Relaxed crystal structures

Mn4FeSi3 (P-31m), relaxed in r2SCAN:
{"group": "P-31m", "cell": {"a": 6.944, "c": 4.769}, "sites": [["Mn", "2c", "1/3", "2/3", 0], ["Mn", "6k", 0.2422, 0, 0.2462], ["Fe", "2d", "1/3", "2/3", 0.5], ["Si", "6k", 0.3996, 0, 0.7421]]}
